Relaxed structures: P41212 SiO2(100) on P-62m SrAs(10-10)

3 cells of SiO2(100) on 2 of SrAs(10-10), with [011] along [1-210]; the film is strained by +3.8% and −2.5% in the plane and −0.2% along its normal. The learned potential PET-MAD placed the film on the substrate, for up to three pairs of terminations. DFT then relaxed up to 6 Å on each side of the interface, with the rest of the substrate held and the rest of the film rigid, and the same atoms of each slab alone.

The interface (48 As, 96 O, 48 Si and 48 Sr atoms), relaxed in r2SCAN+rVV10:
240
Lattice="0 8.2628 0 -12.4844 0 0 0 0 60.48" pbc="T T F"
Sr -9.363 2.33 6.899
Sr -3.121 2.33 6.899
As -11.238 0.028 6.992
As -7.496 0.028 6.987
As -4.996 0.028 6.992
As -1.254 0.028 6.987
Sr -6.241 5.605 7.128
Sr 0.001 5.605 7.128
As -10.617 4.143 9.186
As -8.106 4.144 9.183
As -4.375 4.143 9.186
As -1.864 4.144 9.183
Sr -6.246 1.588 9.34
Sr -0.003 1.588 9.34
Sr -9.364 7.087 9.28
Sr -3.122 7.087 9.28
Sr -6.242 5.413 11.492
Sr 0 5.413 11.492
As -11.208 0 11.657
As -7.519 0 11.657
As -4.966 0 11.657
As -1.277 0 11.657
Sr -9.363 2.665 11.812
Sr -3.121 2.665 11.812
Sr -9.363 6.796 13.887
Sr -3.121 6.796 13.887
As -11.208 4.131 14.042
As -7.519 4.131 14.042
As -4.966 4.131 14.042
As -1.277 4.131 14.042
Sr -6.242 1.282 14.207
Sr 0 1.282 14.207
As -10.609 0 16.428
As -8.118 0 16.428
As -4.367 0 16.428
As -1.875 0 16.428
Sr -9.363 2.934 16.428
Sr -3.121 2.934 16.428
Sr -6.242 5.699 16.428
Sr 0 5.699 16.428
Sr -6.242 1.282 18.648
Sr 0 1.282 18.648
As -11.208 4.131 18.813
As -7.519 4.131 18.813
As -4.966 4.131 18.813
As -1.277 4.131 18.813
Sr -9.363 6.796 18.968
Sr -3.121 6.796 18.968
Sr -9.363 2.665 21.043
Sr -3.121 2.665 21.043
As -11.208 0 21.198
As -7.519 0 21.198
As -4.966 0 21.198
As -1.277 0 21.198
Sr -6.242 5.413 21.363
Sr 0 5.413 21.363
Sr -6.242 1.568 23.583
Sr 0 1.568 23.583
As -10.609 4.131 23.583
As -8.118 4.131 23.583
As -4.367 4.131 23.583
As -1.875 4.131 23.583
Sr -9.363 7.065 23.583
Sr -3.121 7.065 23.583
Sr -6.242 5.413 25.804
Sr 0 5.413 25.804
As -11.208 0 25.969
As -7.519 0 25.969
As -4.966 0 25.969
As -1.277 0 25.969
Sr -9.363 2.665 26.124
Sr -3.121 2.665 26.124
Sr -9.363 6.796 28.199
Sr -3.121 6.796 28.199
As -11.208 4.131 28.354
As -7.519 4.131 28.354
As -4.966 4.131 28.354
As -1.277 4.131 28.354
Sr -6.242 1.282 28.519
Sr 0 1.282 28.519
Sr -12.422 5.989 30.469
As -10.506 0.111 30.702
Sr -3.056 2.826 30.689
As -4.414 8.116 30.671
As -8.089 0.034 30.808
Sr -6.327 5.625 30.809
As -1.968 8.221 30.788
Sr -9.701 3.025 31.001
As -0.22 3.685 32.315
As -5.066 3.785 32.943
Sr -6.019 0.833 33.145
Sr -2.772 5.955 33.14
As -7.465 3.783 33.203
As -12.097 5.831 33.425
Sr -9.799 7.869 34.012
Sr -1.153 2.224 34.804
O -7.5 7.709 34.759
O -11.171 1.331 35.1
O -2.377 4.267 35.126
Si -3.74 8.249 35.338
Si -7.543 3.064 35.426
O -2.929 6.781 35.443
O -6.706 1.679 35.614
Si -11.95 5.402 35.672
O -11.608 3.818 35.812
O -9.095 2.85 35.872
Si -6.732 0.072 36.013
Si -10.663 2.497 36.059
Si -2.337 5.443 36.191
O -5.158 7.948 36.163
O -2.772 0.943 36.382
O -10.84 6.401 36.417
O -6.818 4.063 36.464
O -0.778 5.746 36.57
O -7.398 8.1 37.467
O -10.969 2.192 37.63
O -3.131 5.282 37.582
Si -2.709 1.474 37.92
Si -6.924 4.326 38.05
Si -11.073 6.936 37.964
O -3.695 2.743 38.067
O -12.138 8.143 38.078
O -1.152 1.953 38.178
O -7.957 5.555 38.17
Si -12.106 1.442 38.495
Si -8.104 7.112 38.521
O -9.669 7.493 38.53
Si -3.896 4.268 38.557
O -5.455 4.674 38.62
O -3.234 0.31 38.896
O -7.51 3.062 38.877
O -11.609 5.722 38.869
O -11.669 1.692 40.033
O -3.274 4.411 40.036
O -7.469 7.271 39.989
Si -7.559 2.573 40.425
Si -11.72 5.328 40.425
Si -3.397 8.082 40.425
O -6.528 1.361 40.642
O -10.689 4.115 40.642
O -2.366 6.869 40.642
O -9.078 2.097 40.763
O -0.755 4.851 40.763
O -4.916 7.606 40.763
Si -10.628 2.545 40.959
Si -2.305 5.299 40.959
Si -6.466 8.053 40.959
O -2.886 1.035 41.354
O -7.047 3.79 41.354
O -11.209 6.544 41.354
O -11.129 2.308 42.476
O -2.806 5.063 42.476
O -6.968 7.817 42.476
Si -2.745 1.481 42.897
Si -6.906 4.236 42.897
Si -11.068 6.99 42.897
O -3.776 2.694 43.115
O -7.937 5.449 43.115
O -12.098 8.203 43.115
O -1.226 1.959 43.234
O -5.388 4.714 43.234
O -9.549 7.468 43.234
Si -12.162 1.511 43.431
Si -3.839 4.265 43.431
Si -8 7.02 43.431
O -3.257 0.264 43.824
O -7.418 3.019 43.824
O -11.579 5.773 43.824
O -11.659 1.744 44.948
O -3.336 4.498 44.948
O -7.497 7.253 44.948
Si -7.559 2.573 45.367
Si -11.72 5.328 45.367
Si -3.397 8.082 45.367
O -6.528 1.361 45.584
O -10.689 4.115 45.584
O -2.366 6.869 45.584
O -9.078 2.097 45.704
O -0.755 4.851 45.704
O -4.916 7.606 45.704
Si -10.628 2.545 45.901
Si -2.305 5.299 45.901
Si -6.466 8.053 45.901
O -2.886 1.035 46.296
O -7.047 3.79 46.296
O -11.209 6.544 46.296
O -11.129 2.308 47.417
O -2.806 5.063 47.417
O -6.968 7.817 47.417
Si -2.745 1.481 47.838
Si -6.906 4.236 47.838
Si -11.068 6.99 47.838
O -3.776 2.694 48.056
O -7.937 5.449 48.056
O -12.098 8.203 48.056
O -1.226 1.959 48.175
O -5.388 4.714 48.175
O -9.549 7.468 48.175
Si -12.162 1.511 48.372
Si -3.839 4.265 48.372
Si -8 7.02 48.372
O -3.257 0.264 48.766
O -7.418 3.019 48.766
O -11.579 5.773 48.766
O -11.728 1.784 49.908
O -3.405 4.538 49.908
O -7.566 7.292 49.908
Si -7.615 2.611 50.316
Si -11.776 5.366 50.316
Si -3.453 8.12 50.316
O -9.136 2.081 50.506
O -0.813 4.835 50.506
O -4.974 7.59 50.506
O -6.595 1.393 50.633
O -10.756 4.148 50.633
O -2.433 6.902 50.633
Si -10.632 2.564 50.813
Si -2.309 5.318 50.813
Si -6.471 8.073 50.813
O -3.122 1.134 51.243
O -7.284 3.889 51.243
O -11.445 6.643 51.243
O -11.024 2.072 52.334
O -2.701 4.826 52.334
O -6.862 7.58 52.334
Si -12.188 1.139 52.837
O -1.157 1.697 52.836
Si -3.866 3.893 52.837
O -5.318 4.452 52.836
Si -8.027 6.647 52.837
O -9.48 7.206 52.836
Si -2.757 1.082 52.87
Si -6.918 3.836 52.87
Si -11.08 6.59 52.87
O -3.528 2.485 53.414
O -7.69 5.239 53.414
O -11.851 7.994 53.414
O -7.149 2.52 53.598
O -11.311 5.274 53.598
O -2.988 8.029 53.598

The strained slab of P41212 SiO2(100) alone (96 O and 48 Si atoms), relaxed in r2SCAN+rVV10:
144
Lattice="0 8.2628 0 -12.4844 0 0 0 0 32" pbc="T T F"
O -11.148 1.116 6.858
O -7.387 1.138 6.924
O -11.542 3.892 6.923
O -2.836 3.864 6.854
O -6.989 6.619 6.853
O -3.224 6.643 6.924
Si -10.892 2.45 7.543
Si -7.811 2.499 7.542
Si -2.575 5.198 7.537
Si -11.976 5.251 7.537
Si -6.736 7.955 7.535
Si -3.655 8.005 7.535
O -5.127 0.216 7.615
O -9.284 2.975 7.633
O -0.965 5.721 7.617
O -2.605 0.758 8.129
O -6.758 3.513 8.131
O -10.927 6.269 8.129
O -11.337 2.595 9.141
O -3.01 5.345 9.138
O -7.173 8.1 9.136
O -11.991 0.012 9.632
Si -2.692 1.5 9.599
O -3.671 2.765 9.633
Si -6.85 4.256 9.601
O -7.829 5.52 9.632
Si -11.013 7.01 9.6
Si -12.132 1.557 10.082
O -1.224 1.928 10.069
Si -3.807 4.311 10.081
O -5.383 4.686 10.072
Si -7.969 7.066 10.08
O -9.545 7.438 10.069
O -3.342 0.327 10.511
O -7.502 3.083 10.512
O -11.664 5.837 10.511
O -11.595 1.708 11.601
O -3.27 4.461 11.6
O -7.432 7.217 11.599
Si -7.574 2.592 12.047
Si -11.735 5.346 12.047
Si -3.412 8.1 12.047
O -6.543 1.379 12.264
O -10.704 4.133 12.264
O -2.381 6.888 12.264
O -9.093 2.115 12.384
O -0.77 4.87 12.384
O -4.931 7.624 12.384
Si -10.643 2.563 12.581
Si -2.32 5.317 12.581
Si -6.481 8.072 12.581
O -2.901 1.054 12.976
O -7.062 3.808 12.976
O -11.224 6.562 12.976
O -11.144 2.327 14.097
O -2.821 5.081 14.097
O -6.983 7.835 14.097
Si -2.76 1.5 14.518
Si -6.921 4.254 14.518
Si -11.083 7.008 14.518
O -3.79 2.713 14.736
O -7.952 5.467 14.736
O -12.113 8.221 14.736
O -1.241 1.978 14.856
O -5.403 4.732 14.856
O -9.564 7.486 14.856
Si -12.177 1.53 15.052
Si -3.854 4.284 15.052
Si -8.015 7.038 15.052
O -3.271 0.283 15.446
O -7.433 3.037 15.446
O -11.594 5.791 15.446
O -11.674 1.762 16.569
O -3.351 4.517 16.569
O -7.512 7.271 16.569
Si -7.574 2.592 16.988
Si -11.735 5.346 16.988
Si -3.412 8.1 16.988
O -6.543 1.379 17.206
O -10.704 4.133 17.206
O -2.381 6.888 17.206
O -9.093 2.115 17.326
O -0.77 4.87 17.326
O -4.931 7.624 17.326
Si -10.643 2.563 17.523
Si -2.32 5.317 17.523
Si -6.481 8.072 17.523
O -2.901 1.054 17.917
O -7.062 3.808 17.917
O -11.224 6.562 17.917
O -11.144 2.327 19.039
O -2.821 5.081 19.039
O -6.983 7.835 19.039
Si -2.76 1.5 19.46
Si -6.921 4.254 19.46
Si -11.083 7.008 19.46
O -3.79 2.713 19.678
O -7.952 5.467 19.678
O -12.113 8.221 19.678
O -1.241 1.978 19.797
O -5.403 4.732 19.797
O -9.564 7.486 19.797
Si -12.177 1.53 19.994
Si -3.854 4.284 19.994
Si -8.015 7.038 19.994
O -3.271 0.283 20.387
O -7.433 3.037 20.387
O -11.594 5.791 20.387
O -11.742 1.802 21.529
O -3.42 4.556 21.529
O -7.581 7.311 21.529
Si -7.629 2.63 21.938
Si -11.791 5.384 21.938
Si -3.468 8.138 21.938
O -9.151 2.099 22.128
O -0.828 4.854 22.128
O -4.989 7.608 22.128
O -6.61 1.412 22.255
O -10.771 4.166 22.255
O -2.448 6.92 22.255
Si -10.647 2.582 22.435
Si -2.324 5.337 22.435
Si -6.486 8.091 22.435
O -3.137 1.153 22.864
O -7.299 3.907 22.864
O -11.46 6.661 22.864
O -11.039 2.09 23.956
O -2.716 4.845 23.956
O -6.877 7.599 23.956
Si -2.772 1.1 24.491
Si -12.203 1.157 24.458
O -1.171 1.716 24.458
Si -6.933 3.854 24.491
Si -3.88 3.911 24.458
O -5.333 4.47 24.458
Si -11.095 6.609 24.491
Si -8.042 6.665 24.458
O -9.495 7.224 24.458
O -3.543 2.503 25.035
O -7.705 5.258 25.035
O -11.866 8.012 25.035
O -7.164 2.538 25.22
O -11.326 5.293 25.22
O -3.003 8.047 25.22

The interface (48 As, 96 O, 48 Si and 48 Sr atoms), relaxed in r2SCAN+rVV10:
240
Lattice="0 8.2628 0 -12.4844 0 0 0 0 61.44" pbc="T T F"
Sr -9.363 2.33 6.965
Sr -3.121 2.33 6.965
As -11.238 0.028 7.058
As -7.496 0.028 7.053
As -4.996 0.028 7.058
As -1.254 0.028 7.053
Sr -6.241 5.605 7.194
Sr 0.001 5.605 7.194
As -8.106 4.144 9.249
As -1.864 4.144 9.249
As -10.617 4.143 9.252
As -4.375 4.143 9.252
Sr -9.364 7.087 9.345
Sr -3.122 7.087 9.345
Sr -6.246 1.588 9.406
Sr -0.003 1.588 9.406
Sr -6.242 5.413 11.558
Sr 0 5.413 11.558
As -11.208 0 11.723
As -7.519 0 11.723
As -4.966 0 11.723
As -1.277 0 11.723
Sr -9.363 2.665 11.878
Sr -3.121 2.665 11.878
Sr -9.363 6.796 13.953
Sr -3.121 6.796 13.953
As -11.208 4.131 14.108
As -7.519 4.131 14.108
As -4.966 4.131 14.108
As -1.277 4.131 14.108
Sr -6.242 1.282 14.273
Sr 0 1.282 14.273
As -10.609 0 16.494
As -8.118 0 16.494
As -4.367 0 16.494
As -1.875 0 16.494
Sr -9.363 2.934 16.494
Sr -3.121 2.934 16.494
Sr -6.242 5.699 16.494
Sr 0 5.699 16.494
Sr -6.242 1.282 18.714
Sr 0 1.282 18.714
As -11.208 4.131 18.879
As -7.519 4.131 18.879
As -4.966 4.131 18.879
As -1.277 4.131 18.879
Sr -9.363 6.796 19.034
Sr -3.121 6.796 19.034
Sr -9.363 2.665 21.109
Sr -3.121 2.665 21.109
As -11.208 0 21.264
As -7.519 0 21.264
As -4.966 0 21.264
As -1.277 0 21.264
Sr -6.242 5.413 21.429
Sr 0 5.413 21.429
Sr -6.242 1.568 23.649
Sr 0 1.568 23.649
As -10.609 4.131 23.649
As -8.118 4.131 23.649
As -4.367 4.131 23.649
As -1.875 4.131 23.649
Sr -9.363 7.065 23.649
Sr -3.121 7.065 23.649
Sr -6.242 5.413 25.87
Sr 0 5.413 25.87
As -11.208 0 26.035
As -7.519 0 26.035
As -4.966 0 26.035
As -1.277 0 26.035
Sr -9.363 2.665 26.19
Sr -3.121 2.665 26.19
Sr -9.363 6.796 28.265
Sr -3.121 6.796 28.265
As -11.208 4.131 28.42
As -7.519 4.131 28.42
As -4.966 4.131 28.42
As -1.277 4.131 28.42
Sr -6.242 1.282 28.585
Sr 0 1.282 28.585
As -1.945 0.008 30.56
Sr -6.318 5.847 30.637
As -8.051 0.112 30.694
Sr -3.203 2.901 30.726
Sr -12.466 5.628 30.769
As -4.429 8.259 30.895
As -10.478 8.085 31.071
Sr -9.132 2.797 31.612
Sr -0.155 1.284 32.601
As -1.426 3.934 32.979
As -5.818 3.933 33.08
Sr -2.748 6.666 33.073
Sr -6.295 0.589 33.521
As -7.602 5.577 33.503
As -11.554 3.979 33.689
O -8.337 1.952 33.822
O -4.446 4.984 33.831
O -0.551 7.463 33.86
Sr -10.412 6.855 34.048
O -11.955 1.075 35.119
Si -8.437 2.278 35.377
Si -0.482 8.045 35.351
Si -4.319 5.158 35.451
Si -11.5 2.605 35.576
O -3.29 6.398 35.583
Si -7.304 5.054 35.742
Si -3.51 8.084 35.774
O -1.864 0.199 36.025
O -9.932 2.498 35.965
O -7.514 3.471 35.97
O -5.774 5.476 36.112
O -7.809 0.961 36.163
O -3.685 3.866 36.167
O -12.012 6.961 36.168
O -8.283 5.803 36.817
O -12.33 2.835 36.953
O -4.07 8.076 37.329
Si -3.708 3.477 37.732
Si -12.065 6.34 37.678
Si -7.906 0.757 37.781
O -0.649 5.148 37.809
O -4.798 2.303 37.904
O -9.072 7.934 38.043
Si -0.676 3.56 38.13
O -10.586 5.805 38.074
Si -9.05 6.328 38.142
O -2.209 3.042 38.179
O -6.465 0.283 38.328
Si -4.91 0.748 38.309
O -8.392 2.083 38.556
O -4.221 4.749 38.587
O -0.08 7.566 38.579
O -0.011 3.318 39.589
O -8.371 5.982 39.561
O -4.282 0.623 39.784
Si -8.496 2.492 40.115
Si -4.335 5.246 40.115
Si -0.173 8 40.115
O -11.626 0.95 40.332
O -7.465 3.704 40.332
O -3.304 6.459 40.332
O -1.692 0.213 40.452
O -10.015 2.968 40.452
O -5.854 5.722 40.452
Si -11.565 2.52 40.649
Si -7.403 5.274 40.649
Si -3.242 8.029 40.649
O -7.985 1.275 41.044
O -3.823 4.03 41.044
O -12.146 6.784 41.044
O -3.744 0.002 42.165
O -12.067 2.756 42.165
O -7.905 5.511 42.165
Si -7.843 0.829 42.586
Si -3.682 3.584 42.586
Si -12.005 6.338 42.586
O -4.713 2.371 42.804
O -0.551 5.125 42.804
O -8.874 7.879 42.804
O -6.325 0.351 42.923
O -2.164 3.106 42.923
O -10.487 5.86 42.923
Si -4.776 0.799 43.12
Si -0.615 3.554 43.12
Si -8.938 6.308 43.12
O -8.355 2.046 43.514
O -4.194 4.801 43.514
O -0.032 7.555 43.514
O -4.273 0.566 44.637
O -0.112 3.321 44.637
O -8.435 6.075 44.637
Si -8.496 2.492 45.056
Si -4.335 5.246 45.056
Si -0.173 8 45.056
O -11.626 0.95 45.273
O -7.465 3.704 45.273
O -3.304 6.459 45.273
O -1.692 0.213 45.394
O -10.015 2.968 45.394
O -5.854 5.722 45.394
Si -11.565 2.52 45.59
Si -7.403 5.274 45.59
Si -3.242 8.029 45.59
O -7.985 1.275 45.985
O -3.823 4.03 45.985
O -12.146 6.784 45.985
O -3.744 0.002 47.106
O -12.067 2.756 47.106
O -7.905 5.511 47.106
Si -7.843 0.829 47.527
Si -3.682 3.584 47.527
Si -12.005 6.338 47.527
O -4.713 2.371 47.746
O -0.551 5.125 47.746
O -8.874 7.879 47.746
O -6.325 0.351 47.865
O -2.164 3.106 47.865
O -10.487 5.86 47.865
Si -4.776 0.799 48.062
Si -0.615 3.554 48.062
Si -8.938 6.308 48.062
O -8.355 2.046 48.455
O -4.194 4.801 48.455
O -0.032 7.555 48.455
O -4.402 0.487 49.592
O -0.241 3.241 49.592
O -8.564 5.995 49.592
Si -8.646 2.471 49.979
Si -4.485 5.226 49.979
Si -0.323 7.98 49.979
O -1.855 0.152 50.112
O -10.177 2.906 50.112
O -6.016 5.661 50.112
O -11.842 0.902 50.475
O -7.681 3.657 50.475
O -3.519 6.411 50.475
Si -11.672 2.514 50.574
Si -7.511 5.269 50.574
Si -3.349 8.023 50.574
O -8.399 1.17 50.96
O -4.238 3.924 50.96
O -0.077 6.678 50.96
O -3.567 0.337 52.047
O -11.89 3.091 52.047
O -7.728 5.845 52.047
Si -7.591 0.572 52.179
O -6.091 0.972 52.216
Si -3.429 3.326 52.179
O -1.93 3.727 52.216
Si -11.752 6.08 52.179
O -10.253 6.481 52.216
Si -4.668 0.827 53.19
O -4.229 2.483 53.215
Si -0.507 3.581 53.19
O -0.068 5.237 53.215
Si -8.83 6.335 53.19
O -8.391 7.992 53.215
O -4.901 0.079 54.479
O -0.739 2.833 54.479
O -9.062 5.587 54.479

The strained slab of P41212 SiO2(100) alone (96 O and 48 Si atoms), relaxed in r2SCAN+rVV10:
144
Lattice="0 8.2628 0 -12.4844 0 0 0 0 34.56" pbc="T T F"
O -8.981 1.327 6.947
O -4.822 4.082 6.948
O -0.661 6.835 6.949
O -12.19 0.92 8.187
Si -8.654 2.095 8.206
O -8.028 3.675 8.187
Si -4.494 4.85 8.206
O -3.866 6.429 8.188
Si -0.332 7.604 8.206
Si -11.538 1.949 9.139
Si -7.376 4.704 9.14
Si -3.215 7.458 9.14
O -10.062 2.437 9.175
O -5.901 5.192 9.177
O -1.739 7.946 9.177
O -7.66 1.455 9.377
O -3.499 4.209 9.377
O -11.822 6.964 9.377
O -12.422 2.557 10.296
O -8.261 5.311 10.296
O -4.1 8.066 10.296
Si -7.817 0.863 10.842
Si -3.656 3.617 10.842
Si -11.979 6.372 10.842
O -4.636 2.325 10.885
O -0.474 5.079 10.885
O -8.797 7.833 10.885
O -6.373 0.411 11.427
Si -4.819 0.806 11.368
O -2.211 3.165 11.426
Si -0.658 3.56 11.367
O -10.534 5.92 11.427
Si -8.981 6.315 11.368
O -8.456 2.01 11.792
O -4.294 4.764 11.792
O -0.133 7.518 11.792
O -4.175 0.598 12.829
O -0.014 3.352 12.828
O -8.336 6.106 12.829
Si -8.504 2.49 13.321
Si -4.343 5.245 13.321
Si -0.181 7.999 13.321
O -11.634 0.949 13.538
O -7.473 3.703 13.538
O -3.312 6.457 13.538
O -1.7 0.212 13.658
O -10.023 2.966 13.658
O -5.862 5.721 13.658
Si -11.573 2.519 13.855
Si -7.411 5.273 13.855
Si -3.25 8.027 13.855
O -7.993 1.274 14.25
O -3.831 4.028 14.25
O -12.154 6.782 14.25
O -3.752 0.001 15.371
O -12.075 2.755 15.371
O -7.913 5.509 15.371
Si -7.852 0.828 15.792
Si -3.69 3.582 15.792
Si -12.013 6.337 15.792
O -4.721 2.369 16.011
O -0.56 5.123 16.011
O -8.883 7.878 16.011
O -6.333 0.35 16.13
O -2.172 3.104 16.13
O -10.495 5.859 16.13
Si -4.784 0.798 16.326
Si -0.623 3.552 16.326
Si -8.946 6.307 16.326
O -8.364 2.045 16.72
O -4.202 4.799 16.72
O -0.041 7.553 16.72
O -4.281 0.565 17.843
O -0.12 3.319 17.843
O -8.443 6.074 17.843
Si -8.504 2.49 18.262
Si -4.343 5.245 18.262
Si -0.181 7.999 18.262
O -11.634 0.949 18.48
O -7.473 3.703 18.48
O -3.312 6.457 18.48
O -1.7 0.212 18.6
O -10.023 2.966 18.6
O -5.862 5.721 18.6
Si -11.573 2.519 18.797
Si -7.411 5.273 18.797
Si -3.25 8.027 18.797
O -7.993 1.274 19.191
O -3.831 4.028 19.191
O -12.154 6.782 19.191
O -3.752 0.001 20.313
O -12.075 2.755 20.313
O -7.913 5.509 20.313
Si -7.852 0.828 20.734
Si -3.69 3.582 20.734
Si -12.013 6.337 20.734
O -4.721 2.369 20.952
O -0.56 5.123 20.952
O -8.883 7.878 20.952
O -6.333 0.35 21.071
O -2.172 3.104 21.071
O -10.495 5.859 21.071
Si -4.784 0.798 21.268
Si -0.623 3.552 21.268
Si -8.946 6.307 21.268
O -8.364 2.045 21.661
O -4.202 4.799 21.661
O -0.041 7.553 21.661
O -4.41 0.486 22.798
O -0.249 3.24 22.798
O -8.572 5.994 22.798
Si -8.654 2.47 23.186
Si -4.493 5.224 23.186
Si -0.331 7.979 23.186
O -1.863 0.151 23.318
O -10.186 2.905 23.318
O -6.024 5.659 23.318
O -11.85 0.901 23.681
O -7.689 3.655 23.681
O -3.528 6.41 23.681
Si -11.68 2.513 23.78
Si -7.519 5.268 23.78
Si -3.357 8.022 23.78
O -8.408 1.168 24.166
O -4.246 3.923 24.166
O -0.085 6.677 24.166
O -3.575 0.336 25.253
O -11.898 3.09 25.253
O -7.736 5.844 25.253
Si -7.599 0.57 25.385
O -6.099 0.971 25.422
Si -3.438 3.325 25.385
O -1.938 3.725 25.422
Si -11.761 6.079 25.385
O -10.261 6.479 25.422
Si -4.676 0.826 26.396
O -4.238 2.482 26.421
Si -0.515 3.58 26.396
O -0.076 5.236 26.421
Si -8.838 6.334 26.396
O -8.399 7.99 26.421
O -4.909 0.077 27.686
O -0.747 2.832 27.686
O -9.07 5.586 27.686
